Relaxed surfaces of BaNi2Si2 (I4/mmm)

Miller indices refer to the conventional cell with roughly a = 4.0 Å, c = 11.4 Å. A slab's termination, or an adsorbate's site, needn't be the most stable one. Unless it was free, the lattice is the bulk crystal's, which may come from another functional.

A (001) slab (6 Ba, 12 Ni and 12 Si atoms), relaxed in r2SCAN:
30
Lattice="5.763 0 0 0 5.763 0 0 0 33.3793" pbc="T T F"
Ba 0 0 8.154
Si 2.881 0 9.811
Si 0 2.881 9.8
Ni 1.445 1.448 10.818
Ni 4.318 1.448 10.818
Ni 1.445 4.315 10.818
Ni 4.318 4.315 10.818
Si 0 0 11.785
Si 2.881 2.881 11.786
Ba 2.881 0 13.749
Ba 0 2.881 13.746
Si 0 0 15.734
Si 2.881 2.881 15.705
Ni 1.448 1.441 16.69
Ni 4.315 1.441 16.69
Ni 1.448 4.322 16.69
Ni 4.315 4.322 16.69
Si 0 2.881 17.645
Si 2.881 0 17.675
Ba 0 0 19.633
Ba 2.881 2.881 19.63
Si 2.881 0 21.593
Si 0 2.881 21.594
Ni 1.445 1.434 22.561
Ni 4.318 1.434 22.561
Ni 1.445 4.329 22.561
Ni 4.318 4.329 22.561
Si 0 0 23.579
Si 2.881 2.881 23.568
Ba 0 2.881 25.226

A (001) slab (3 Ba, 6 Ni and 6 Si atoms), relaxed in r2SCAN with the first 5 atoms held:
15
Lattice="4.075 0 0 0 4.075 0 0 0 31.4193" pbc="T T F"
Si 2.038 2.038 13.76
Ni 2.038 0 14.73
Ni 0 2.038 14.73
Si 0 0 15.7
Ba 2.038 2.038 17.66
Si 0 0 7.994
Ni 2.038 0 8.909
Ni 0 2.038 8.909
Si 2.038 2.038 9.887
Ba 0 0 11.812
Si 0 0 19.603
Ni 2.038 0 20.574
Ni 0 2.038 20.574
Si 2.038 2.038 21.627
Ba 0 0 23.297

A (103) slab (6 Ba, 12 Ni and 12 Si atoms), relaxed in r2SCAN with the first 12 atoms held:
30
Lattice="4.075 0 0 -2.0375 8.4676 0 0 0 31.3101" pbc="T T F"
Ni 2.038 6.083 12.13
Ni 0 4.612 13.54
Si 0 2.47 14.25
Si 2.038 5.283 14.24
Ba 0 8.11 14.245
Ni 2.038 3.141 14.95
Ni 0 1.67 16.36
Si 2.038 2.341 17.06
Ba 0 5.169 17.065
Si 2.038 7.996 17.07
Ni 2.038 0.199 17.77
Ni 2.038 7.196 19.18
Ba 2.038 6.114 8.556
Ni 2.038 2.605 8.822
Si 2.038 0.311 9.165
Si 0 3.503 9.232
Ni 0 1.216 9.379
Ni 0 7.331 11.01
Si 2.038 8.245 11.206
Si 0 5.137 11.293
Ba 2.038 2.501 11.731
Ba 0 2.311 19.579
Si 0 8.142 20.017
Si 2.038 5.034 20.104
Ni 0 5.948 20.3
Ni 2.038 3.595 21.931
Si 2.038 1.308 22.078
Si 0 4.5 22.145
Ni 0 2.206 22.488
Ba 2.038 7.165 22.754

A (105) slab (12 Ba, 24 Ni and 24 Si atoms), relaxed in r2SCAN with the first 22 atoms held:
60
Lattice="8.15 0 0 -2.0375 11.7526 0 0 0 27.9907" pbc="T T F"
Ba 2.038 4.688 11.964
Ba 6.113 4.688 11.964
Ni 0 9.681 12.472
Ni 4.075 9.681 12.472
Si 0 7.431 12.647
Si 4.075 7.431 12.647
Si 2.038 10.165 13.312
Si 6.113 10.165 13.312
Ni 2.038 7.915 13.487
Ni 6.113 7.915 13.487
Ba 2.038 1.155 13.995
Ba 6.113 1.155 13.995
Ni 0 6.149 14.503
Ni 4.075 6.149 14.503
Si 0 3.899 14.678
Si 4.075 3.899 14.678
Si 2.038 6.632 15.344
Si 6.113 6.632 15.344
Ni 2.038 4.382 15.519
Ni 6.113 4.382 15.519
Ba 0 9.376 16.027
Ba 4.075 9.376 16.027
Ba 8.109 0.219 8.089
Ni 5.795 4.822 8.85
Ni 1.726 4.871 8.89
Si 5.727 2.633 9.025
Si -0.313 5.582 8.976
Si 3.782 5.596 8.991
Si 1.665 2.696 9.073
Ni -0.382 3.382 9.428
Ni 3.713 3.389 9.426
Ba 2.037 8.244 9.943
Ba 6.092 8.146 10.048
Si 0.165 10.794 10.511
Ni 2.418 1.229 10.55
Ni 6.505 1.248 10.591
Si 4.293 10.796 10.555
Si 4.425 1.904 11.046
Si 0.359 1.961 11.128
Ni -1.797 11.445 11.437
Ni 2.252 11.392 11.394
Ni -0.24 2.618 16.554
Ni 3.86 2.672 16.597
Si 7.791 0.35 16.863
Si 3.725 0.407 16.945
Ni 1.645 1.063 17.4
Ni 5.732 1.082 17.44
Si 1.82 3.267 17.435
Si 5.948 3.269 17.48
Ba 0.021 5.917 17.942
Ba 4.075 5.82 18.047
Ni -1.656 10.681 18.562
Ni 2.4 10.674 18.565
Si 4.448 11.367 18.917
Si 2.331 8.467 19
Si 6.425 8.481 19.014
Si 0.386 11.431 18.966
Ni 0.318 9.241 19.14
Ni 4.387 9.193 19.101
Ba 0.041 2.092 19.902

A (102) slab (7 Ba, 14 Ni and 14 Si atoms), relaxed in r2SCAN with the first 13 atoms held:
35
Lattice="4.075 0 0 0 14.2748 0 0 0 26.9442" pbc="T T F"
Ba 2.038 1.321 11.799
Ni 2.038 4.89 11.799
Ni 2.038 12.027 11.799
Si 0 12.823 12.353
Si 2.038 10.068 12.918
Ni 0 3.726 13.472
Ba 0 7.295 13.472
Ni 0 10.864 13.472
Si 2.038 4.523 14.026
Si 0 1.767 14.591
Ni 2.038 2.563 15.145
Ni 2.038 9.7 15.145
Ba 2.038 13.269 15.145
Si 0 6.633 7.982
Ba 2.038 3.792 8.436
Ni 2.038 6.959 8.707
Ni 2.038 0.221 8.912
Si 0 1.011 8.93
Si 2.038 12.432 9.618
Ba 0 9.655 9.956
Ni 0 13.295 10.099
Ni 0 6.096 10.217
Si 2.038 6.92 10.871
Si 0 4.069 11.226
Si 0 10.521 15.718
Si 2.038 7.67 16.074
Ni 0 8.495 16.727
Ni 0 1.295 16.845
Ba 0 4.936 16.988
Si 2.038 2.158 17.326
Ni 2.038 0.095 18.033
Si 0 13.579 18.015
Ni 2.038 7.631 18.238
Ba 2.038 10.798 18.509
Si 0 7.957 18.962
